Relaxed crystal structures

Ag4TiTa3O12 (R-3), relaxed in r2SCAN:
{"group": "R-3", "cell": {"a": 10.979, "c": 6.754}, "sites": [["Ag", "3a", 0, 0, 0], ["Ag", "9e", 0.5, 0, 0], ["Ti", "3b", 0, 0, 0.5], ["Ta", "9d", 0.5, 0, 0.5], ["O", "18f", 0.1645, 0.0444, 0.329], ["O", "18f", 0.9746, 0.2341, 0.9495]]}

AgCuRu2O6 (Immm), relaxed in r2SCAN:
{"group": "Immm", "cell": {"a": 7.47, "b": 7.467, "c": 7.461}, "sites": [["Ag", "2a", 0, 0, 0], ["Ag", "2d", 0.5, 0, 0.5], ["Cu", "2b", 0, 0.5, 0.5], ["Cu", "2c", 0.5, 0.5, 0], ["Ru", "8k", 0.25, 0.25, 0.25], ["O", "8l", 0, 0.299, 0.1856], ["O", "8m", 0.1799, 0, 0.3151], ["O", "8n", 0.3127, 0.1767, 0]]}

Ag4Ta3SbO12 (R-3), relaxed in r2SCAN:
{"group": "R-3", "cell": {"a": 11.096, "c": 6.792}, "sites": [["Ag", "3a", 0, 0, 0], ["Ag", "9e", 0.5, 0, 0], ["Sb", "3b", 0, 0, 0.5], ["Ta", "9d", 0.5, 0, 0.5], ["O", "18f", 0.1646, 0.053, 0.3305], ["O", "18f", 0.9823, 0.2392, 0.9646]]}

Ag3SrTa3O10 (Fmm2), relaxed in PBE:
{"group": "Fmm2", "cell": {"a": 5.646, "b": 5.63, "c": 30.341}, "sites": [["Ag", "8d", 0.251, 0, 0.25], ["Ag", "4a", 0, 0, 0.5753], ["Sr", "4a", 0, 0, 0.4324], ["Ta", "4a", 0, 0, 0.0025], ["Ta", "4a", 0, 0, 0.1362], ["Ta", "4a", 0, 0, 0.8646], ["O", "4a", 0, 0, 0.0647], ["O", "4a", 0, 0, 0.9333], ["O", "4a", 0, 0, 0.1992], ["O", "4a", 0, 0, 0.8016], ["O", "8b", 0.25, 0.25, 0.9955], ["O", "8b", 0.25, 0.25, 0.1309], ["O", "8b", 0.25, 0.25, 0.8714]]}

Ag3SrNb3O10 (Fmm2), relaxed in PBE:
{"group": "Fmm2", "cell": {"a": 5.643, "b": 5.625, "c": 30.373}, "sites": [["Ag", "8d", 0.2505, 0, 0.25], ["Ag", "4a", 0, 0, 0.5744], ["Sr", "4a", 0, 0, 0.4319], ["Nb", "4a", 0, 0, 0.0022], ["Nb", "4a", 0, 0, 0.1365], ["Nb", "4a", 0, 0, 0.8643], ["O", "4a", 0, 0, 0.0638], ["O", "4a", 0, 0, 0.9324], ["O", "4a", 0, 0, 0.199], ["O", "4a", 0, 0, 0.801], ["O", "8b", 0.25, 0.25, 0.9949], ["O", "8b", 0.25, 0.25, 0.1304], ["O", "8b", 0.25, 0.25, 0.8706]]}

Ag3BaTa3O10 (Fmm2), relaxed in PBE:
{"group": "Fmm2", "cell": {"a": 5.675, "b": 5.658, "c": 30.528}, "sites": [["Ag", "8d", 0.2508, 0, 0.249], ["Ag", "4a", 0, 0, 0.5763], ["Ba", "4a", 0, 0, 0.4323], ["Ta", "4a", 0, 0, 0.004], ["Ta", "4a", 0, 0, 0.1362], ["Ta", "4a", 0, 0, 0.8623], ["O", "4a", 0, 0, 0.0655], ["O", "4a", 0, 0, 0.933], ["O", "4a", 0, 0, 0.1988], ["O", "4a", 0, 0, 0.7999], ["O", "8b", 0.25, 0.25, 0.9982], ["O", "8b", 0.25, 0.25, 0.1312], ["O", "8b", 0.25, 0.25, 0.868]]}

Ag3SrTa3O10 (Fmm2), relaxed in r2SCAN:
{"group": "Fmm2", "cell": {"a": 5.603, "b": 5.572, "c": 30.099}, "sites": [["Ag", "8d", 0.2511, 0, 0.25], ["Ag", "4a", 0, 0, 0.5745], ["Sr", "4a", 0, 0, 0.4326], ["Ta", "4a", 0, 0, 0.0028], ["Ta", "4a", 0, 0, 0.1363], ["Ta", "4a", 0, 0, 0.8644], ["O", "4a", 0, 0, 0.0649], ["O", "4a", 0, 0, 0.9335], ["O", "4a", 0, 0, 0.1993], ["O", "4a", 0, 0, 0.8015], ["O", "8b", 0.25, 0.25, 0.9958], ["O", "8b", 0.25, 0.25, 0.1305], ["O", "8b", 0.25, 0.25, 0.8715]]}

Ag4BiTa3O12 (R-3), relaxed in PBE:
{"group": "R-3", "cell": {"a": 11.309, "c": 6.938}, "sites": [["Ag", "3a", 0, 0, 0], ["Ag", "9e", 0.5, 0, 0], ["Bi", "3b", 0, 0, 0.5], ["Ta", "9d", 0.5, 0, 0.5], ["O", "18f", 0.1698, 0.044, 0.3214], ["O", "18f", 0.9798, 0.2373, 0.9598]]}

AgNbO3 (R3), no spin, relaxed in r2SCAN:
{"group": "R3", "cell": {"a": 11.154, "c": 6.833}, "sites": [["Ag", "3a", 0, 0, 0], ["Ag", "9b", 0.0052, 0.514, 0.9991], ["Nb", "3a", 0, 0, 0.5084], ["Nb", "9b", 0.0002, 0.4951, 0.5077], ["O", "9b", 0.0213, 0.7632, 0.0196], ["O", "9b", 0.0521, 0.8865, 0.6482], ["O", "9b", 0.0971, 0.4084, 0.6042], ["O", "9b", 0.164, 0.0505, 0.3072]]}
